Relaxed crystal structures

LiVSiO5 (Cmme), relaxed in r2SCAN+U:
{"group": "Cmme", "cell": {"a": 8.836, "b": 8.819, "c": 4.545}, "sites": [["Li", "4d", 0, 0, 0.5], ["V", "4g", 0, 0.25, 0.1027], ["Si", "4a", 0.25, 0, 0], ["O", "16o", 0.1421, 0.1028, 0.2111], ["O", "4g", 0, 0.25, 0.752]]}

Li3V2Si2O10 (Cm), relaxed in r2SCAN+U:
{"group": "Cm", "cell": {"a": 8.905, "b": 8.899, "c": 4.531, "beta": 90.95}, "sites": [["Li", "2a", 0, 0, 0], ["Li", "4b", 0.2429, 0.2316, 0.9984], ["V", "2a", 0.2336, 0, 0.5683], ["V", "2a", 0.735, 0, 0.3848], ["Si", "4b", 0.4864, 0.2512, 0.4963], ["O", "2a", 0.217, 0, 0.2071], ["O", "2a", 0.7492, 0, 0.7363], ["O", "4b", 0.0868, 0.1457, 0.7171], ["O", "4b", 0.1017, 0.3499, 0.2934], ["O", "4b", 0.3752, 0.1509, 0.6878], ["O", "4b", 0.3879, 0.3567, 0.2637]]}

V2Si3O11 (R3m), relaxed in r2SCAN+U:
{"group": "R3m", "cell": {"a": 7.458, "c": 18.394}, "sites": [["V", "3a", 0, 0, 0], ["V", "3a", 0, 0, 0.2095], ["Si", "9b", 0.1319, 0.8681, 0.7713], ["O", "3a", 0, 0, 0.295], ["O", "3a", 0, 0, 0.9143], ["O", "9b", 0.2048, 0.7952, 0.6991], ["O", "9b", 0.2051, 0.7949, 0.843], ["O", "9b", 0.2155, 0.7845, 0.4367]]}

LiVSiO5 (P21/m), relaxed in r2SCAN+U:
{"group": "P2_1/m", "cell": {"a": 4.615, "b": 6.17, "c": 6.337, "beta": 93.88}, "sites": [["Li", "2a", 0, 0, 0], ["V", "2e", 0.3978, 0.25, 0.7472], ["Si", "2e", 0.5159, 0.25, 0.2458], ["O", "2e", 0.2721, 0.25, 0.0492], ["O", "2e", 0.3544, 0.25, 0.4661], ["O", "2e", 0.7421, 0.25, 0.7989], ["O", "4f", 0.2777, 0.5357, 0.7656]]}

AgVSiO5 (Imm2), relaxed in r2SCAN+U:
{"group": "Imm2", "cell": {"a": 6.227, "b": 10.855, "c": 6.305}, "sites": [["Ag", "4c", 0.2699, 0, 0.26], ["V", "4d", 0, 0.205, 0.9487], ["Si", "4d", 0, 0.2538, 0.463], ["O", "4d", 0, 0.1637, 0.2575], ["O", "4d", 0, 0.165, 0.6729], ["O", "8e", 0.2874, 0.1586, -0.0279], ["O", "4d", 0, 0.3528, 0.9471]]}

Li2VSiO5 (C2/m), relaxed in r2SCAN+U:
{"group": "I2/m", "cell": {"a": 6.324, "b": 6.299, "c": 9.795, "beta": 101.4}, "sites": [["Li", "8j", 0.7696, 0.2612, 0.9719], ["V", "4i", -0.0025, 0, 0.7858], ["Si", "4i", 0.4935, 0, 0.7475], ["O", "4i", 0.9119, 0, 0.6172], ["O", "4i", 0.7252, 0, 0.8592], ["O", "4i", 0.3061, 0, 0.8377], ["O", "8j", 0.0174, 0.2929, 0.8548]]}

LiVSiO5 (C2), relaxed in r2SCAN+U:
{"group": "I2", "cell": {"a": 6.208, "b": 6.283, "c": 9.954, "beta": 103.46}, "sites": [["Li", "4c", 0.7788, 0.27, 0.9652], ["V", "4c", 0.0173, 0.9682, 0.8017], ["Si", "4c", 0.5025, -0.0172, 0.7517], ["O", "4c", 0.942, -0.0345, 0.6374], ["O", "4c", 0.7452, -0.0025, 0.8587], ["O", "4c", 0.317, -0.0051, 0.8428], ["O", "4c", 0.0245, 0.281, 0.853], ["O", "4c", 0.027, 0.6946, 0.8476]]}

Li5V2Si2O10 (Pmm2), relaxed in r2SCAN+U:
{"group": "Pmm2", "cell": {"a": 6.513, "b": 6.321, "c": 4.621}, "sites": [["Li", "4i", 0.1996, 0.2427, 0.52], ["Li", "1c", 0.5, 0, 0.468], ["V", "1a", 0, 0, 0.0768], ["V", "1d", 0.5, 0.5, 0.8882], ["Si", "1c", 0.5, 0, -0.0244], ["Si", "1b", 0, 0.5, -0.0036], ["O", "2e", 0.305, 0, 0.1905], ["O", "2g", 0, 0.2959, 0.2092], ["O", "2h", 0.5, 0.2021, 0.7514], ["O", "2f", 0.2014, 0.5, 0.7805], ["O", "1a", 0, 0, 0.6771], ["O", "1d", 0.5, 0.5, 0.2368]]}

PdVSiO5 (Cmme), relaxed in r2SCAN+U:
{"group": "Cmme", "cell": {"a": 8.828, "b": 9.79, "c": 4.344}, "sites": [["Pd", "4d", 0, 0, 0.5], ["V", "4g", 0, 0.25, 0.1143], ["Si", "4a", 0.25, 0, 0], ["O", "16o", 0.1467, 0.0997, 0.2171], ["O", "4g", 0, 0.25, 0.7462]]}
